Relaxed structures: Fd-3m Co3O4(110) on Pbam Bi2Al4O9(010)

1 cell of Co3O4(110) on 1 of Bi2Al4O9(010), with [1-10] along [001]; the film is strained by +0.1% and −4.1% in the plane and +2.2% along its normal. The learned potential PET-MAD placed the film on the substrate, for up to three pairs of terminations. DFT then relaxed up to 6 Å on each side of the interface, with the rest of the substrate held and the rest of the film rigid, and the same atoms of each slab alone.

The interface (20 Al, 10 Bi, 48 Co and 109 O atoms), relaxed in r2SCAN+rVV10:
187
Lattice="5.6766 0 0 0 7.6954 0 0 0 60.48" pbc="T T F"
Bi 5.572 1.95 7.234
O 1.671 2.85 7.48
O 4.438 3.17 8.407
Al 2.818 2.617 8.765
O 0.07 0.734 8.991
O 2.887 0.828 9.053
Al 1.49 7.62 9.919
Al 4.265 7.638 9.927
O 2.351 3.442 10.236
O 2.864 6.432 10.297
O 0.027 6.534 10.38
Bi 0.128 2.687 11.122
Al 2.767 4.877 11.137
O 1.446 0.922 11.474
O 4.269 0.934 11.465
O 4.231 4.781 12.163
O 1.386 4.856 12.254
Al 2.868 1.151 12.549
Bi 5.615 6.415 12.522
O 2.83 2.782 13.175
O 0 2.746 13.31
O 2.838 0 13.864
Al 1.477 3.848 13.864
Al 4.199 3.848 13.864
O 0 4.949 14.418
O 2.838 4.905 14.57
Bi 0 1.285 15.201
Al 2.838 6.551 15.177
O 1.421 2.874 15.534
O 4.256 2.874 15.534
O 1.421 6.722 16.245
O 4.256 6.722 16.245
Al 2.838 2.703 16.601
Bi 0 5.132 16.577
O 2.838 1.058 17.209
O 0 1.102 17.36
Al 1.477 0 17.915
Al 4.199 0 17.915
O 2.838 3.848 17.915
O 0 6.594 18.469
O 2.838 6.638 18.62
Al 2.838 4.992 19.228
Bi 0 2.563 19.252
O 1.421 0.974 19.585
O 4.256 0.974 19.585
O 1.421 4.821 20.296
O 4.256 4.821 20.296
Bi 0 6.411 20.628
Al 2.838 1.145 20.652
O 2.838 2.79 21.26
O 0 2.746 21.411
O 2.838 0 21.966
Al 1.477 3.848 21.966
Al 4.199 3.848 21.966
O 2.838 4.911 22.647
O 0 4.95 22.561
Bi 0.002 1.312 23.337
Al 2.841 6.539 23.271
O 1.419 2.893 23.635
O 4.262 2.894 23.635
O 1.419 6.744 24.342
O 4.262 6.744 24.343
Al 2.841 2.823 24.718
Bi 0.003 5.075 24.705
O 0.003 1.149 25.489
O 2.842 1.224 25.474
O 2.842 4.242 25.691
Al 1.458 0.043 25.908
Al 4.226 0.043 25.909
O 0.006 6.814 26.745
O 2.842 6.858 26.739
Al 2.845 5.127 27.18
O 1.506 4.717 28.272
O 4.181 4.731 28.278
Bi 0.017 6.114 28.837
Co 2.842 4.661 29.716
O 2.804 6.512 29.656
O 2.853 2.745 29.881
Co 4.258 2.654 31.115
O 1.623 4.56 31.135
O 4.074 4.564 31.129
Co 2.897 7.539 31.123
O 4.432 0.83 31.201
Co 1.519 2.651 31.177
O 1.335 0.838 31.258
Co 0.006 5.297 31.615
O 0.033 2.691 32.369
O 2.821 2.826 32.531
Co 0.031 0.804 32.578
Co 2.854 4.667 32.628
O 2.857 6.557 32.814
O 0.021 6.655 32.851
Co 0.022 3.644 34.04
O 1.254 0.779 34.083
O 4.452 0.779 34.08
Co 2.857 1.788 34.082
O 1.607 4.733 34.072
O 4.107 4.727 34.068
Co 1.445 6.609 34.102
Co 4.272 6.606 34.102
O 2.856 6.506 35.369
O 0.018 6.704 35.369
Co 0.018 0.834 35.518
Co 2.856 4.681 35.518
O 0.018 2.659 35.668
O 2.856 2.857 35.668
O 1.291 0.933 36.968
O 4.422 0.933 36.968
Co 1.437 2.758 36.968
Co 4.275 2.758 36.968
O 1.583 4.582 36.968
O 4.129 4.582 36.968
Co 0.018 5.643 36.968
Co 2.856 7.567 36.968
O 0.018 2.659 38.269
O 2.856 2.857 38.269
Co 0.018 0.834 38.418
Co 2.856 4.681 38.418
O 2.856 6.506 38.568
O 0.018 6.704 38.568
O 1.291 0.735 39.868
O 4.422 0.735 39.868
Co 2.856 1.796 39.868
Co 0.018 3.72 39.868
O 1.583 4.781 39.868
O 4.129 4.781 39.868
Co 1.437 6.605 39.868
Co 4.275 6.605 39.868
O 2.856 6.506 41.169
O 0.018 6.704 41.169
Co 0.018 0.834 41.318
Co 2.856 4.681 41.318
O 0.018 2.659 41.468
O 2.856 2.857 41.468
O 1.291 0.933 42.768
O 4.422 0.933 42.768
Co 1.437 2.758 42.768
Co 4.275 2.758 42.768
O 1.583 4.582 42.768
O 4.129 4.582 42.768
Co 0.018 5.643 42.768
Co 2.856 7.567 42.768
O 0.018 2.659 44.069
O 2.856 2.857 44.069
Co 0.018 0.834 44.218
Co 2.856 4.681 44.218
O 2.856 6.506 44.367
O 0.018 6.704 44.367
O 1.291 0.735 45.668
O 4.422 0.735 45.668
Co 2.856 1.796 45.668
Co 0.018 3.72 45.668
O 1.583 4.781 45.668
O 4.129 4.781 45.668
Co 1.437 6.605 45.668
Co 4.275 6.605 45.668
O 2.856 6.506 46.969
O 0.018 6.704 46.969
Co 0.018 0.834 47.118
Co 2.856 4.681 47.118
O 0.018 2.659 47.267
O 2.856 2.857 47.267
O 1.291 0.933 48.568
O 4.422 0.933 48.568
Co 1.437 2.758 48.568
Co 4.275 2.758 48.568
O 1.583 4.582 48.568
O 4.129 4.582 48.568
Co 0.018 5.643 48.568
Co 2.856 7.567 48.568
O 0.018 2.659 49.869
O 2.856 2.857 49.869
Co 0.018 0.834 50.018
Co 2.856 4.681 50.018
O 2.856 6.506 50.167
O 0.018 6.704 50.167
O 1.291 0.735 51.468
O 4.422 0.735 51.468
Co 2.856 1.796 51.468
Co 0.018 3.72 51.468
O 1.583 4.781 51.468
O 4.129 4.781 51.468
Co 1.437 6.605 51.468
Co 4.275 6.605 51.468
O 0.018 6.704 52.768
Co 0.018 0.834 52.918
O 0.018 2.659 53.067

The strained slab of Fd-3m Co3O4(110) alone (48 Co and 64 O atoms), relaxed in r2SCAN+rVV10:
112
Lattice="5.6766 0 0 0 7.6954 0 0 0 38.4" pbc="T T F"
O 2.857 6.428 7.491
Co 2.858 4.737 7.713
O 2.858 2.831 7.811
Co 2.857 7.581 8.895
Co 1.488 2.712 9.09
Co 4.227 2.712 9.09
O 1.567 4.637 9.089
O 4.149 4.637 9.088
O 1.329 0.915 9.166
O 4.386 0.915 9.166
Co 0.02 5.678 9.169
O 0.019 2.721 10.288
O 2.858 2.878 10.393
Co 0.019 0.855 10.488
Co 2.858 4.73 10.53
O 2.858 6.595 10.684
O 0.019 6.708 10.728
Co 0.019 3.716 11.929
O 1.264 0.826 11.97
O 4.451 0.826 11.97
Co 2.858 1.838 11.98
O 1.61 4.779 11.957
O 4.105 4.779 11.957
Co 1.446 6.653 11.972
Co 4.27 6.653 11.971
O 2.858 6.554 13.251
O 0.019 6.752 13.251
Co 0.019 0.881 13.4
Co 2.858 4.729 13.4
O 0.019 2.706 13.55
O 2.858 2.904 13.55
O 1.292 0.981 14.85
O 4.423 0.981 14.85
Co 1.438 2.805 14.85
Co 4.277 2.805 14.85
O 1.585 4.63 14.85
O 4.13 4.63 14.85
Co 0.019 5.691 14.85
Co 2.858 7.615 14.85
O 0.019 2.706 16.151
O 2.858 2.904 16.151
Co 0.019 0.881 16.3
Co 2.858 4.729 16.3
O 2.858 6.554 16.45
O 0.019 6.752 16.45
O 1.292 0.782 17.75
O 4.423 0.782 17.75
Co 2.858 1.843 17.75
Co 0.019 3.767 17.75
O 1.585 4.828 17.75
O 4.13 4.828 17.75
Co 1.438 6.653 17.75
Co 4.277 6.653 17.75
O 2.858 6.554 19.051
O 0.019 6.752 19.051
Co 0.019 0.881 19.2
Co 2.858 4.729 19.2
O 0.019 2.706 19.349
O 2.858 2.904 19.349
O 1.292 0.981 20.65
O 4.423 0.981 20.65
Co 1.438 2.805 20.65
Co 4.277 2.805 20.65
O 1.585 4.63 20.65
O 4.13 4.63 20.65
Co 0.019 5.691 20.65
Co 2.858 7.615 20.65
O 0.019 2.706 21.951
O 2.858 2.904 21.951
Co 0.019 0.881 22.1
Co 2.858 4.729 22.1
O 2.858 6.554 22.249
O 0.019 6.752 22.249
O 1.292 0.782 23.55
O 4.423 0.782 23.55
Co 2.858 1.843 23.55
Co 0.019 3.767 23.55
O 1.585 4.828 23.55
O 4.13 4.828 23.55
Co 1.438 6.653 23.55
Co 4.277 6.653 23.55
O 2.858 6.554 24.85
O 0.019 6.752 24.85
Co 0.019 0.881 25
Co 2.858 4.729 25
O 0.019 2.706 25.149
O 2.858 2.904 25.149
O 1.292 0.981 26.45
O 4.423 0.981 26.45
Co 1.438 2.805 26.45
Co 4.277 2.805 26.45
O 1.585 4.63 26.45
O 4.13 4.63 26.45
Co 0.019 5.691 26.45
Co 2.858 7.615 26.45
O 0.019 2.706 27.75
O 2.858 2.904 27.75
Co 0.019 0.881 27.9
Co 2.858 4.729 27.9
O 2.858 6.554 28.049
O 0.019 6.752 28.049
O 1.292 0.782 29.35
O 4.423 0.782 29.35
Co 2.858 1.843 29.35
Co 0.019 3.767 29.35
O 1.585 4.828 29.35
O 4.13 4.828 29.35
Co 1.438 6.653 29.35
Co 4.277 6.653 29.35
O 0.019 6.752 30.65
Co 0.019 0.881 30.8
O 0.019 2.706 30.949
